Relaxed crystal structures

Tl2TiF6 (P-3m1), relaxed in r2SCAN:
{"group": "P-3m1", "cell": {"a": 5.923, "c": 4.778}, "sites": [["Tl", "2d", "1/3", "2/3", 0.3109], ["Ti", "1a", 0, 0, 0], ["F", "6i", 0.1515, 0.8485, 0.7798]]}

Pb2ZnF6 (I4/mmm), relaxed in r2SCAN:
{"group": "I4/mmm", "cell": {"a": 3.967, "c": 15.721}, "sites": [["Pb", "4e", 0, 0, 0.3452], ["Zn", "2a", 0, 0, 0], ["F", "4c", 0, 0.5, 0], ["F", "4d", 0, 0.5, 0.25], ["F", "4e", 0, 0, 0.1276]]}

SrPb2F6 (I4/mmm), relaxed in r2SCAN:
{"group": "I4/mmm", "cell": {"a": 4.154, "c": 17.66}, "sites": [["Sr", "2a", 0, 0, 0], ["Pb", "4e", 0, 0, 0.3346], ["F", "4d", 0, 0.5, 0.25], ["F", "8g", 0, 0.5, 0.0809]]}

BaPb2F6 (Immm), relaxed in r2SCAN:
{"group": "Immm", "cell": {"a": 4.264, "b": 12.719, "c": 6.008}, "sites": [["Ba", "2a", 0, 0, 0], ["Pb", "4g", 0, 0.3315, 0], ["F", "4j", 0.5, 0, 0.2602], ["F", "8l", 0, 0.1718, 0.2559]]}

CaPb2F6 (P-62m), relaxed in r2SCAN:
{"group": "P-62m", "cell": {"a": 6.409, "c": 3.598}, "sites": [["Ca", "1b", 0, 0, 0.5], ["Pb", "2c", "1/3", "2/3", 0], ["F", "3f", 0.243, 0, 0], ["F", "3g", 0.6021, 0, 0.5]]}

Li2PoF6 (P-31m), relaxed in r2SCAN:
{"group": "P-31m", "cell": {"a": 5.049, "c": 4.796}, "sites": [["Po", "1a", 0, 0, 0], ["Li", "2d", "1/3", "2/3", 0.5], ["F", "6k", 0.3444, 0, 0.2655]]}
